Relaxed structures from a DFT study of an adlayer of N(CH3)2 on Si-terminated tetragonal WSi2(112)

They can include metastable forms and reference structures, such as a clean host or a free molecule. Learned potentials proposed many of the starting structures, and made any amorphous part.

A slab (C10H30N5Si60W24), relaxed in rev-vdW-DF2 with the first 48 atoms held:
129
Lattice="12.8777 0 0 -3.2607 9.6582 0 0 0 25" pbc="T T F"
Si 3.079 3.092 6
Si 9.518 3.092 6
Si -0.154 6.311 6
Si 6.285 6.311 6
Si 3.051 9.531 6
Si 9.49 9.531 6
Si 5.51 2.3 6.67
Si 11.949 2.3 6.67
Si 2.276 5.519 6.67
Si 8.715 5.519 6.67
Si -0.957 8.739 6.67
Si 5.482 8.739 6.67
W 1.479 1.485 7.322
W 7.918 1.485 7.322
W 4.685 4.705 7.322
W 11.124 4.705 7.322
W 1.451 7.924 7.322
W 7.89 7.924 7.322
Si 3.887 0.671 7.973
Si 10.326 0.671 7.973
Si 0.654 3.89 7.973
Si 7.093 3.89 7.973
Si 3.86 7.109 7.973
Si 10.299 7.109 7.973
Si 3.085 3.098 8.643
Si 9.524 3.098 8.643
Si -0.148 6.317 8.643
Si 6.29 6.317 8.643
Si 3.057 9.537 8.643
Si 9.496 9.537 8.643
W 5.493 2.283 9.294
W 11.932 2.283 9.294
W 2.26 5.503 9.294
W 8.699 5.503 9.294
W -0.973 8.722 9.294
W 5.465 8.722 9.294
Si 1.462 1.468 9.946
Si 7.901 1.468 9.946
Si 4.668 4.688 9.946
Si 11.107 4.688 9.946
Si 1.435 7.907 9.946
Si 7.874 7.907 9.946
Si 3.893 0.676 10.616
Si 10.332 0.676 10.616
Si 0.66 3.896 10.616
Si 7.099 3.896 10.616
Si 3.866 7.115 10.616
Si 10.304 7.115 10.616
W 3.051 9.536 11.246
W 3.085 3.095 11.255
W 9.517 3.1 11.271
W -0.15 6.316 11.262
W 6.289 6.31 11.256
W 9.496 9.536 11.266
Si 5.514 2.302 11.868
Si 11.943 2.305 11.891
Si 2.283 5.512 11.879
Si 8.708 5.529 11.888
Si -0.966 8.739 11.88
Si 5.493 8.741 11.877
Si 1.461 1.459 12.768
Si 7.895 1.463 12.779
Si 4.646 4.687 12.781
Si 11.112 4.68 12.788
Si 1.427 7.899 12.76
Si 7.858 7.889 12.826
W 10.336 0.684 13.149
W 0.681 3.91 13.146
W 3.882 7.144 13.137
W 3.908 0.689 13.161
W 7.113 3.918 13.168
W 10.329 7.133 13.168
Si 3.011 9.499 13.832
Si 9.524 3.05 13.877
Si 3.017 3.065 13.872
Si -0.166 6.256 13.866
Si 6.237 6.283 13.864
Si 9.456 9.485 13.864
Si 5.513 2.366 14.332
Si -0.714 2.206 14.529
Si 8.863 5.497 14.519
Si 2.308 5.662 14.492
Si -0.802 8.701 14.513
Si 5.442 8.878 14.511
N 2.451 5.472 16.227
H 4.537 5.81 16.215
N -0.703 8.648 16.249
N 5.26 9.013 16.236
N 12.122 2.219 16.282
N 8.615 5.535 16.256
H 8.784 7.64 16.3
H 10.24 0.554 16.386
H 3.735 0.732 16.363
H 11.045 4.037 16.367
H 3.421 7.979 16.381
H 0.443 0.499 16.52
H 8.207 3.477 16.496
H 0.444 4.945 16.534
H -1.795 6.854 16.456
H 4.053 4.184 16.777
C 3.777 5.261 16.79
C 8.306 6.824 16.863
H 7.211 7.014 16.867
C 9.417 0.187 17.015
C 11.373 3.216 17.023
H 1.609 3.673 16.989
C 7.963 4.443 16.961
H 6.857 4.548 16.954
C 1.431 4.77 16.98
C 4.09 8.603 16.99
C 0.102 9.586 17.014
C -0.091 1.246 17.126
C -1.236 7.575 17.07
H 3.521 9.491 17.336
H 8.878 1.063 17.429
H 10.469 2.778 17.491
H 0.973 9.076 17.472
H -0.418 7.039 17.587
H 2.769 0.381 17.83
H 12.07 0.714 17.784
H 0.654 1.738 17.783
H -0.893 3.65 17.836
H 3.809 5.606 17.839
H -1.919 7.974 17.846
H 8.666 6.857 17.908
H 4.383 8.025 17.887
H 6.579 9.282 17.871
H 8.299 4.421 18.014
H 1.415 5.126 18.027

A slab (C10H30N5Si60W24), relaxed in rev-vdW-DF2 with the first 48 atoms held:
129
Lattice="12.8777 0 0 -3.2607 9.6582 0 0 0 25" pbc="T T F"
Si 3.079 3.092 6
Si 9.518 3.092 6
Si -0.154 6.311 6
Si 6.285 6.311 6
Si 3.051 9.531 6
Si 9.49 9.531 6
Si 5.51 2.3 6.67
Si 11.949 2.3 6.67
Si 2.276 5.519 6.67
Si 8.715 5.519 6.67
Si -0.957 8.739 6.67
Si 5.482 8.739 6.67
W 1.479 1.485 7.322
W 7.918 1.485 7.322
W 4.685 4.705 7.322
W 11.124 4.705 7.322
W 1.451 7.924 7.322
W 7.89 7.924 7.322
Si 3.887 0.671 7.973
Si 10.326 0.671 7.973
Si 0.654 3.89 7.973
Si 7.093 3.89 7.973
Si 3.86 7.109 7.973
Si 10.299 7.109 7.973
Si 3.085 3.098 8.643
Si 9.524 3.098 8.643
Si -0.148 6.317 8.643
Si 6.29 6.317 8.643
Si 3.057 9.537 8.643
Si 9.496 9.537 8.643
W 5.493 2.283 9.294
W 11.932 2.283 9.294
W 2.26 5.503 9.294
W 8.699 5.503 9.294
W -0.973 8.722 9.294
W 5.465 8.722 9.294
Si 1.462 1.468 9.946
Si 7.901 1.468 9.946
Si 4.668 4.688 9.946
Si 11.107 4.688 9.946
Si 1.435 7.907 9.946
Si 7.874 7.907 9.946
Si 3.893 0.676 10.616
Si 10.332 0.676 10.616
Si 0.66 3.896 10.616
Si 7.099 3.896 10.616
Si 3.866 7.115 10.616
Si 10.304 7.115 10.616
W 3.05 9.536 11.246
W 3.085 3.095 11.255
W 9.517 3.1 11.272
W -0.15 6.316 11.262
W 6.289 6.31 11.255
W 9.496 9.536 11.266
Si 5.514 2.302 11.868
Si 11.943 2.304 11.891
Si 2.283 5.511 11.88
Si 8.708 5.529 11.888
Si -0.966 8.739 11.88
Si 5.493 8.741 11.877
Si 1.461 1.459 12.769
Si 7.895 1.463 12.78
Si 4.646 4.687 12.78
Si 11.111 4.68 12.787
Si 1.427 7.899 12.759
Si 7.858 7.889 12.827
W 10.336 0.683 13.149
W 0.68 3.909 13.146
W 3.882 7.144 13.137
W 3.909 0.689 13.161
W 7.113 3.918 13.168
W 10.33 7.133 13.168
Si 3.01 9.5 13.832
Si 3.016 3.066 13.872
Si 9.524 3.05 13.877
Si -0.167 6.256 13.865
Si 6.236 6.283 13.865
Si 9.457 9.486 13.865
Si 5.508 2.371 14.332
Si -0.723 2.212 14.529
Si 8.861 5.499 14.519
Si 2.303 5.667 14.492
Si -0.802 8.702 14.514
Si 5.438 8.883 14.512
N 2.445 5.475 16.227
H 4.529 5.824 16.217
N -0.7 8.646 16.249
N 5.257 9.016 16.237
N 12.116 2.22 16.282
N 8.614 5.539 16.256
H 8.783 7.644 16.298
H 10.248 0.539 16.389
H 3.75 0.72 16.363
H 11.026 4.03 16.377
H 3.411 7.994 16.381
H 0.457 0.512 16.511
H 8.204 3.482 16.498
H 0.441 4.934 16.53
H -1.803 6.858 16.455
H 4.052 4.197 16.784
C 3.771 5.273 16.793
C 8.305 6.829 16.862
H 7.21 7.018 16.864
C 9.42 0.181 17.017
C 11.365 3.211 17.029
H 1.613 3.671 16.986
C 7.962 4.448 16.962
H 6.857 4.554 16.957
C 1.427 4.766 16.977
C 4.081 8.617 16.989
C 0.111 9.577 17.014
C -0.085 1.251 17.12
C -1.239 7.575 17.069
H 3.517 9.51 17.329
H 8.89 1.064 17.429
H 10.468 2.766 17.503
H 0.977 9.062 17.474
H -0.423 7.033 17.585
H 2.78 0.377 17.829
H 12.084 0.708 17.777
H 0.656 1.749 17.778
H -0.898 3.648 17.838
H 3.8 5.622 17.841
H -1.917 7.977 17.846
H 8.663 6.862 17.907
H 4.368 8.042 17.889
H 6.575 9.273 17.874
H 8.299 4.427 18.015
H 1.408 5.121 18.024

A slab (C12H36N6Si60W24), relaxed in rev-vdW-DF2 with the first 48 atoms held:
138
Lattice="12.8777 0 0 -3.2607 9.6582 0 0 0 25" pbc="T T F"
Si 3.079 3.092 6
Si 9.518 3.092 6
Si -0.154 6.311 6
Si 6.285 6.311 6
Si 3.051 9.531 6
Si 9.49 9.531 6
Si 5.51 2.3 6.67
Si 11.949 2.3 6.67
Si 2.276 5.519 6.67
Si 8.715 5.519 6.67
Si -0.957 8.739 6.67
Si 5.482 8.739 6.67
W 1.479 1.485 7.322
W 7.918 1.485 7.322
W 4.685 4.705 7.322
W 11.124 4.705 7.322
W 1.451 7.924 7.322
W 7.89 7.924 7.322
Si 3.887 0.671 7.973
Si 10.326 0.671 7.973
Si 0.654 3.89 7.973
Si 7.093 3.89 7.973
Si 3.86 7.109 7.973
Si 10.299 7.109 7.973
Si 3.085 3.098 8.643
Si 9.524 3.098 8.643
Si -0.148 6.317 8.643
Si 6.29 6.317 8.643
Si 3.057 9.537 8.643
Si 9.496 9.537 8.643
W 5.493 2.283 9.294
W 11.932 2.283 9.294
W 2.26 5.503 9.294
W 8.699 5.503 9.294
W -0.973 8.722 9.294
W 5.465 8.722 9.294
Si 1.462 1.468 9.946
Si 7.901 1.468 9.946
Si 4.668 4.688 9.946
Si 11.107 4.688 9.946
Si 1.435 7.907 9.946
Si 7.874 7.907 9.946
Si 3.893 0.676 10.616
Si 10.332 0.676 10.616
Si 0.66 3.896 10.616
Si 7.099 3.896 10.616
Si 3.866 7.115 10.616
Si 10.304 7.115 10.616
W 3.083 3.097 11.26
W 9.522 3.097 11.26
W -0.145 6.319 11.264
W 6.294 6.318 11.264
W 3.054 9.535 11.252
W 9.493 9.535 11.252
Si 5.511 2.304 11.882
Si 11.95 2.304 11.882
Si 2.277 5.518 11.888
Si 8.716 5.518 11.888
Si -0.966 8.75 11.886
Si 5.473 8.75 11.887
Si 1.451 1.442 12.804
Si 7.89 1.442 12.804
Si 4.664 4.679 12.788
Si 11.103 4.679 12.788
Si 1.444 7.901 12.753
Si 7.883 7.901 12.752
W 3.918 0.7 13.149
W 10.357 0.7 13.149
W 0.666 3.901 13.147
W 7.105 3.901 13.147
W 3.882 7.128 13.137
W 10.321 7.128 13.137
Si 3.044 3.045 13.859
Si 9.483 3.045 13.859
Si -0.157 6.254 13.865
Si 6.282 6.254 13.865
Si 3.024 9.45 13.871
Si 9.462 9.45 13.871
Si 5.651 2.269 14.513
Si 12.09 2.269 14.513
Si 2.457 5.455 14.518
Si 8.894 5.455 14.518
Si -0.729 8.659 14.479
Si 5.711 8.658 14.479
H 2.321 1.157 16.219
H 8.761 1.157 16.22
N -0.905 8.701 16.22
N 5.532 8.701 16.22
N 5.667 2.258 16.254
N 12.106 2.258 16.254
H 0.581 3.862 16.339
H 7.02 3.862 16.341
N 2.449 5.476 16.272
N 8.887 5.477 16.272
H 1.263 7.222 16.413
H 7.699 7.221 16.412
H 4.486 0.53 16.491
H 10.929 0.528 16.494
H 3.815 3.888 16.461
H 10.258 3.893 16.461
H -1.264 6.635 16.463
H 5.172 6.635 16.462
C 1.929 0.309 16.799
C 8.369 0.308 16.799
H 0.828 0.377 16.793
H 7.268 0.378 16.794
C -1.501 7.593 16.944
C 4.937 7.593 16.944
C 0.035 3.19 17.016
C 6.473 3.19 17.017
C 1.633 6.396 17.039
C 8.071 6.396 17.038
H 3.837 7.694 16.98
H 10.277 7.692 16.978
C 4.939 1.329 17.094
C 11.378 1.33 17.095
C 3.215 4.562 17.09
C 9.654 4.564 17.089
H 0.759 5.886 17.49
H 7.197 5.885 17.49
H 0.766 2.647 17.646
H 7.204 2.647 17.646
H 4.142 1.844 17.662
H 10.579 1.844 17.661
H -0.59 3.801 17.697
H 5.848 3.8 17.698
H 2.565 3.944 17.74
H 9.004 3.942 17.737
H 2.277 0.395 17.845
H 8.718 0.393 17.845
H 5.614 0.862 17.837
H 12.054 0.867 17.84
H 3.908 5.115 17.756
H 10.344 5.117 17.758
H 2.215 6.839 17.87
H 8.652 6.84 17.869
H -1.121 7.57 17.983
H 5.319 7.569 17.982

A slab (C12H36N6Si60W24), relaxed in rev-vdW-DF2 with the first 48 atoms held:
138
Lattice="12.8777 0 0 -3.2607 9.6582 0 0 0 25" pbc="T T F"
Si 3.079 3.092 6
Si 9.518 3.092 6
Si -0.154 6.311 6
Si 6.285 6.311 6
Si 3.051 9.531 6
Si 9.49 9.531 6
Si 5.51 2.3 6.67
Si 11.949 2.3 6.67
Si 2.276 5.519 6.67
Si 8.715 5.519 6.67
Si -0.957 8.739 6.67
Si 5.482 8.739 6.67
W 1.479 1.485 7.322
W 7.918 1.485 7.322
W 4.685 4.705 7.322
W 11.124 4.705 7.322
W 1.451 7.924 7.322
W 7.89 7.924 7.322
Si 3.887 0.671 7.973
Si 10.326 0.671 7.973
Si 0.654 3.89 7.973
Si 7.093 3.89 7.973
Si 3.86 7.109 7.973
Si 10.299 7.109 7.973
Si 3.085 3.098 8.643
Si 9.524 3.098 8.643
Si -0.148 6.317 8.643
Si 6.29 6.317 8.643
Si 3.057 9.537 8.643
Si 9.496 9.537 8.643
W 5.493 2.283 9.294
W 11.932 2.283 9.294
W 2.26 5.503 9.294
W 8.699 5.503 9.294
W -0.973 8.722 9.294
W 5.465 8.722 9.294
Si 1.462 1.468 9.946
Si 7.901 1.468 9.946
Si 4.668 4.688 9.946
Si 11.107 4.688 9.946
Si 1.435 7.907 9.946
Si 7.874 7.907 9.946
Si 3.893 0.676 10.616
Si 10.332 0.676 10.616
Si 0.66 3.896 10.616
Si 7.099 3.896 10.616
Si 3.866 7.115 10.616
Si 10.304 7.115 10.616
W 3.081 3.093 11.261
W 9.52 3.093 11.262
W -0.145 6.319 11.262
W 6.294 6.319 11.262
W 3.054 9.539 11.253
W 9.493 9.539 11.253
Si 5.508 2.299 11.886
Si 11.946 2.299 11.886
Si 2.278 5.521 11.871
Si 8.717 5.521 11.871
Si -0.961 8.751 11.897
Si 5.477 8.751 11.897
Si 1.457 1.451 12.801
Si 7.896 1.451 12.801
Si 4.655 4.672 12.79
Si 11.094 4.672 12.79
Si 1.442 7.903 12.764
Si 7.881 7.903 12.764
W 0.67 3.91 13.147
W 7.109 3.91 13.147
W 3.88 7.125 13.122
W 10.318 7.125 13.122
W 3.916 0.696 13.165
W 10.355 0.696 13.165
Si 3.047 3.043 13.87
Si 9.486 3.043 13.87
Si -0.175 6.254 13.861
Si 6.263 6.254 13.861
Si 3.041 9.461 13.863
Si 9.48 9.461 13.863
Si 5.635 2.315 14.519
Si 12.074 2.315 14.519
Si 2.395 5.481 14.455
Si 8.835 5.48 14.456
Si -0.724 8.613 14.541
Si 5.714 8.613 14.541
N 2.364 5.67 16.203
N 8.804 5.669 16.203
H 1.713 7.682 16.161
H 8.151 7.681 16.161
H 1.842 0.989 16.274
H 8.282 0.992 16.272
N 5.635 2.301 16.258
N 12.075 2.301 16.258
N -0.847 8.616 16.296
N 5.592 8.618 16.296
H 4.335 0.658 16.424
H 10.776 0.657 16.425
H 0.495 3.954 16.404
H 6.933 3.954 16.404
H 3.45 7.504 16.434
H 9.888 7.504 16.435
H 2.942 3.704 16.683
H 9.379 3.703 16.684
H -0.325 6.601 16.679
H 6.112 6.604 16.681
C 2.469 7.057 16.658
C 8.907 7.056 16.659
C 1.832 0.118 16.948
C 8.27 0.121 16.945
C -0.008 3.221 17.049
C 6.429 3.221 17.049
C 4.838 1.399 17.061
C 11.279 1.399 17.061
C 3.05 4.728 17.073
C 9.486 4.726 17.075
H 4.132 4.94 17.158
H 10.568 4.938 17.163
C -0.638 7.511 17.215
C 5.8 7.514 17.216
H -2.48 9.582 17.238
H 3.958 9.586 17.234
H 4.073 1.953 17.638
H 10.513 1.952 17.638
H 0.757 2.68 17.64
H 7.194 2.68 17.64
H 2.292 7.1 17.747
H 8.73 7.098 17.747
H 5.468 0.859 17.795
H 11.909 0.859 17.795
H -0.644 3.772 17.769
H 5.794 3.772 17.769
H -1.551 7.279 17.792
H 4.888 7.283 17.794
H 2.39 0.377 17.866
H 8.827 0.38 17.865
H 0.151 7.763 17.947
H 6.59 7.767 17.948
H 2.614 4.758 18.089
H 9.047 4.756 18.09

A slab (C12H36N6Si60W24), relaxed in rev-vdW-DF2 with the first 48 atoms held:
138
Lattice="12.8777 0 0 -3.2607 9.6582 0 0 0 25" pbc="T T F"
Si 3.079 3.092 6
Si 9.518 3.092 6
Si -0.154 6.311 6
Si 6.285 6.311 6
Si 3.051 9.531 6
Si 9.49 9.531 6
Si 5.51 2.3 6.67
Si 11.949 2.3 6.67
Si 2.276 5.519 6.67
Si 8.715 5.519 6.67
Si -0.957 8.739 6.67
Si 5.482 8.739 6.67
W 1.479 1.485 7.322
W 7.918 1.485 7.322
W 4.685 4.705 7.322
W 11.124 4.705 7.322
W 1.451 7.924 7.322
W 7.89 7.924 7.322
Si 3.887 0.671 7.973
Si 10.326 0.671 7.973
Si 0.654 3.89 7.973
Si 7.093 3.89 7.973
Si 3.86 7.109 7.973
Si 10.299 7.109 7.973
Si 3.085 3.098 8.643
Si 9.524 3.098 8.643
Si -0.148 6.317 8.643
Si 6.29 6.317 8.643
Si 3.057 9.537 8.643
Si 9.496 9.537 8.643
W 5.493 2.283 9.294
W 11.932 2.283 9.294
W 2.26 5.503 9.294
W 8.699 5.503 9.294
W -0.973 8.722 9.294
W 5.465 8.722 9.294
Si 1.462 1.468 9.946
Si 7.901 1.468 9.946
Si 4.668 4.688 9.946
Si 11.107 4.688 9.946
Si 1.435 7.907 9.946
Si 7.874 7.907 9.946
Si 3.893 0.676 10.616
Si 10.332 0.676 10.616
Si 0.66 3.896 10.616
Si 7.099 3.896 10.616
Si 3.866 7.115 10.616
Si 10.304 7.115 10.616
W 3.082 3.096 11.252
W 9.521 3.097 11.252
W -0.15 6.316 11.26
W 6.289 6.316 11.26
W 3.06 9.538 11.264
W 9.499 9.538 11.264
Si 5.5 2.311 11.886
Si 11.939 2.311 11.887
Si 2.278 5.523 11.882
Si 8.717 5.523 11.883
Si -0.956 8.738 11.888
Si 5.483 8.738 11.888
Si 1.472 1.462 12.752
Si 7.911 1.462 12.754
Si 4.657 4.662 12.804
Si 11.096 4.662 12.804
Si 1.43 7.898 12.789
Si 7.87 7.899 12.788
W 3.91 0.689 13.137
W 10.349 0.689 13.137
W 0.685 3.919 13.149
W 7.123 3.919 13.149
W 3.872 7.12 13.147
W 10.311 7.12 13.147
Si 3.051 3.012 13.871
Si 9.49 3.011 13.872
Si -0.189 6.263 13.859
Si 6.25 6.264 13.859
Si 3.049 9.473 13.865
Si 9.488 9.473 13.866
Si -0.698 2.216 14.478
Si 5.737 2.22 14.479
Si 2.419 5.488 14.514
Si 8.857 5.489 14.514
Si -0.776 8.674 14.518
Si 5.663 8.674 14.518
N 5.565 2.262 16.221
N 12.007 2.26 16.22
H -0.899 4.373 16.22
H 5.539 4.376 16.223
N 2.44 5.475 16.255
N 8.876 5.477 16.255
H 3.789 7.081 16.338
H 10.225 7.083 16.339
N -0.781 8.695 16.272
N 5.657 8.695 16.272
H 1.288 0.779 16.418
H 7.733 0.783 16.413
H 5.2 0.196 16.463
H 11.644 0.194 16.462
H 1.264 3.744 16.497
H 7.699 3.746 16.496
H 0.594 7.114 16.457
H 7.018 7.102 16.461
C 5.145 3.528 16.802
C 11.584 3.526 16.799
H 4.044 3.601 16.798
H 10.482 3.598 16.791
C 4.969 1.155 16.947
C 11.412 1.152 16.945
H 3.87 1.258 16.986
H 10.312 1.254 16.983
C 3.245 6.408 17.016
C 9.681 6.41 17.016
C -1.599 9.611 17.041
C 4.842 9.616 17.039
C 1.715 4.546 17.097
C 8.152 4.546 17.098
C -0.014 7.78 17.087
C 6.424 7.782 17.09
H -2.47 9.098 17.494
H 3.969 9.107 17.492
H 3.979 5.867 17.644
H 10.414 5.869 17.645
H 0.917 5.06 17.665
H 7.356 5.061 17.668
H 2.62 7.017 17.697
H 9.056 7.019 17.698
H -0.664 7.152 17.73
H 5.774 7.169 17.746
H -0.947 3.611 17.845
H 5.495 3.612 17.847
H 2.392 4.083 17.841
H 8.831 4.082 17.839
H 0.671 8.332 17.762
H 7.122 8.334 17.75
H 2.244 0.397 17.872
H 8.686 0.401 17.869
H 5.354 1.13 17.984
H 11.796 1.127 17.983

A slab (C12H36N6Si60W24), relaxed in rev-vdW-DF2 with the first 48 atoms held:
138
Lattice="12.8777 0 0 -3.2607 9.6582 0 0 0 25" pbc="T T F"
Si 3.079 3.092 6
Si 9.518 3.092 6
Si -0.154 6.311 6
Si 6.285 6.311 6
Si 3.051 9.531 6
Si 9.49 9.531 6
Si 5.51 2.3 6.67
Si 11.949 2.3 6.67
Si 2.276 5.519 6.67
Si 8.715 5.519 6.67
Si -0.957 8.739 6.67
Si 5.482 8.739 6.67
W 1.479 1.485 7.322
W 7.918 1.485 7.322
W 4.685 4.705 7.322
W 11.124 4.705 7.322
W 1.451 7.924 7.322
W 7.89 7.924 7.322
Si 3.887 0.671 7.973
Si 10.326 0.671 7.973
Si 0.654 3.89 7.973
Si 7.093 3.89 7.973
Si 3.86 7.109 7.973
Si 10.299 7.109 7.973
Si 3.085 3.098 8.643
Si 9.524 3.098 8.643
Si -0.148 6.317 8.643
Si 6.29 6.317 8.643
Si 3.057 9.537 8.643
Si 9.496 9.537 8.643
W 5.493 2.283 9.294
W 11.932 2.283 9.294
W 2.26 5.503 9.294
W 8.699 5.503 9.294
W -0.973 8.722 9.294
W 5.465 8.722 9.294
Si 1.462 1.468 9.946
Si 7.901 1.468 9.946
Si 4.668 4.688 9.946
Si 11.107 4.688 9.946
Si 1.435 7.907 9.946
Si 7.874 7.907 9.946
Si 3.893 0.676 10.616
Si 10.332 0.676 10.616
Si 0.66 3.896 10.616
Si 7.099 3.896 10.616
Si 3.866 7.115 10.616
Si 10.304 7.115 10.616
W 3.083 3.096 11.26
W 9.522 3.096 11.26
W -0.145 6.318 11.264
W 6.294 6.318 11.264
W 3.054 9.535 11.252
W 9.493 9.535 11.252
Si 5.512 2.303 11.882
Si 11.95 2.303 11.882
Si 2.278 5.518 11.887
Si 8.716 5.518 11.887
Si -0.966 8.749 11.887
Si 5.473 8.749 11.887
Si 1.451 1.441 12.804
Si 7.89 1.441 12.804
Si 4.664 4.678 12.789
Si 11.103 4.678 12.789
Si 1.445 7.901 12.752
Si 7.883 7.901 12.752
W 3.918 0.699 13.149
W 10.357 0.699 13.149
W 0.667 3.9 13.147
W 7.106 3.9 13.147
W 3.882 7.127 13.137
W 10.321 7.127 13.137
Si 3.045 3.043 13.859
Si 9.483 3.043 13.859
Si -0.155 6.253 13.864
Si 6.283 6.253 13.864
Si 3.024 9.449 13.871
Si 9.463 9.449 13.871
Si 5.653 2.268 14.513
Si 12.092 2.268 14.513
Si 2.457 5.454 14.517
Si 8.895 5.454 14.518
Si -0.725 8.654 14.48
Si 5.713 8.655 14.479
H 2.31 1.145 16.226
H 8.751 1.147 16.225
N -0.901 8.69 16.221
N 5.538 8.692 16.221
N 5.67 2.253 16.254
N 12.109 2.253 16.254
H 0.59 3.851 16.343
H 7.029 3.85 16.344
N 2.455 5.474 16.271
N 8.893 5.474 16.271
H 1.257 7.21 16.419
H 7.695 7.21 16.418
H 4.48 0.531 16.485
H 10.92 0.531 16.486
H 3.839 3.9 16.453
H 10.275 3.898 16.453
H -1.244 6.62 16.459
H 5.193 6.622 16.46
C 1.927 0.292 16.805
C 8.367 0.295 16.804
H 0.825 0.353 16.803
H 7.264 0.356 16.802
C -1.487 7.576 16.943
C 4.951 7.578 16.943
C 0.04 3.18 17.018
C 6.479 3.18 17.019
C 1.638 6.388 17.043
C 8.076 6.388 17.042
H -2.587 7.667 16.978
H 3.85 7.67 16.979
C 4.934 1.327 17.09
C 11.374 1.327 17.091
C 3.226 4.559 17.084
C 9.664 4.559 17.084
H 0.772 5.872 17.501
H 7.209 5.872 17.502
H 0.768 2.635 17.649
H 7.207 2.634 17.649
H 4.138 1.845 17.657
H 10.578 1.845 17.657
H -0.583 3.793 17.698
H 5.856 3.792 17.699
H 2.579 3.925 17.723
H 9.017 3.928 17.725
H 2.279 0.379 17.85
H 8.718 0.381 17.849
H 5.605 0.855 17.835
H 12.045 0.857 17.836
H 3.907 5.113 17.762
H 10.346 5.113 17.76
H 2.222 6.837 17.869
H 8.659 6.838 17.869
H -1.106 7.553 17.981
H 5.332 7.556 17.982

A slab (C14H42N7Si60W24), relaxed in rev-vdW-DF2 with the first 48 atoms held:
147
Lattice="12.8777 0 0 -3.2607 9.6582 0 0 0 25" pbc="T T F"
Si 3.079 3.092 6
Si 9.518 3.092 6
Si -0.154 6.311 6
Si 6.285 6.311 6
Si 3.051 9.531 6
Si 9.49 9.531 6
Si 5.51 2.3 6.67
Si 11.949 2.3 6.67
Si 2.276 5.519 6.67
Si 8.715 5.519 6.67
Si -0.957 8.739 6.67
Si 5.482 8.739 6.67
W 1.479 1.485 7.322
W 7.918 1.485 7.322
W 4.685 4.705 7.322
W 11.124 4.705 7.322
W 1.451 7.924 7.322
W 7.89 7.924 7.322
Si 3.887 0.671 7.973
Si 10.326 0.671 7.973
Si 0.654 3.89 7.973
Si 7.093 3.89 7.973
Si 3.86 7.109 7.973
Si 10.299 7.109 7.973
Si 3.085 3.098 8.643
Si 9.524 3.098 8.643
Si -0.148 6.317 8.643
Si 6.29 6.317 8.643
Si 3.057 9.537 8.643
Si 9.496 9.537 8.643
W 5.493 2.283 9.294
W 11.932 2.283 9.294
W 2.26 5.503 9.294
W 8.699 5.503 9.294
W -0.973 8.722 9.294
W 5.465 8.722 9.294
Si 1.462 1.468 9.946
Si 7.901 1.468 9.946
Si 4.668 4.688 9.946
Si 11.107 4.688 9.946
Si 1.435 7.907 9.946
Si 7.874 7.907 9.946
Si 3.893 0.676 10.616
Si 10.332 0.676 10.616
Si 0.66 3.896 10.616
Si 7.099 3.896 10.616
Si 3.866 7.115 10.616
Si 10.304 7.115 10.616
W 3.084 3.087 11.25
W 9.524 3.091 11.233
W -0.161 6.321 11.287
W 6.285 6.315 11.255
W 3.048 9.539 11.262
W 9.495 9.527 11.26
Si 5.506 2.288 11.894
Si 11.955 2.304 11.879
Si 2.268 5.531 11.877
Si 8.703 5.514 11.896
Si 5.485 8.741 11.875
Si -0.966 8.722 12.022
Si 4.67 4.682 12.746
Si 1.443 7.928 12.748
Si 1.477 1.445 12.752
Si 7.903 1.472 12.769
Si 11.119 4.684 12.76
Si 7.872 7.903 12.792
W 10.35 0.689 13.128
W 7.108 3.909 13.117
W 3.883 7.114 13.135
W 3.943 0.716 13.227
W 0.675 3.912 13.162
W 10.276 7.104 13.198
Si 9.51 3.012 13.784
Si 3.049 3.071 13.799
Si 6.274 6.266 13.844
Si 3.09 9.487 13.824
Si -0.089 6.255 13.88
Si 9.479 9.515 13.853
Si 12.102 2.248 14.502
Si 2.492 5.454 14.513
Si 5.616 8.695 14.487
Si 5.523 2.489 14.553
Si 8.956 5.309 14.553
Si -1.249 8.007 15.104
N -0.081 9.513 15.253
H 1.638 1.3 15.625
H 1.389 8.023 15.66
H 4.96 4.917 15.874
H 5.133 0.019 16.064
C 2.568 0.939 16.083
C 1.038 8.975 16.078
H 3.28 1.77 16.168
N 11.951 2.212 16.244
H 7.779 3.037 16.213
N 8.869 4.872 16.249
N 5.599 8.714 16.248
H 7.664 0.775 16.331
N 5.437 2.885 16.291
N 2.535 5.451 16.263
H 3.534 7.298 16.338
H 11.364 0.199 16.399
H 9.524 2.848 16.447
H -0.462 4.239 16.398
H 6.827 7.033 16.437
H 1.709 3.538 16.517
C 5.531 4.317 16.595
H 6.568 4.687 16.607
C 8.661 3.492 16.685
H 0.19 6.174 16.757
N -1.386 7.576 16.817
H 9.076 6.823 16.929
C 8.074 0.004 16.999
C 11.462 1.098 17.023
C -0.831 3.423 17.029
C 3.102 6.551 17.019
H 2.354 0.581 17.098
C 2.2 4.322 17.106
C 6.346 7.792 17.068
H 0.718 8.826 17.12
C 8.966 5.816 17.337
H -2.864 8.995 17.297
H 5.625 1.052 17.359
H 11.065 3.72 17.439
H 10.471 1.315 17.462
C 5.515 2.122 17.527
C -0.479 6.66 17.48
H 3.968 9.168 17.525
H 3.105 3.894 17.577
H 5.098 4.492 17.593
H 3.902 6.193 17.69
H 2.341 7.034 17.662
H 7.139 8.303 17.652
H 8.676 0.515 17.776
H 8.516 3.469 17.777
H 5.695 7.269 17.797
C -2.135 8.344 17.791
H 12.145 0.895 17.87
H -0.15 3.283 17.889
H 1.523 4.629 17.923
H 9.832 5.604 17.991
H 8.061 5.789 17.977
H -1.031 5.883 18.038
H 4.609 2.275 18.15
H 6.382 2.451 18.131
H 0.155 7.191 18.223
H -1.476 8.973 18.428
H 10.196 7.682 18.488
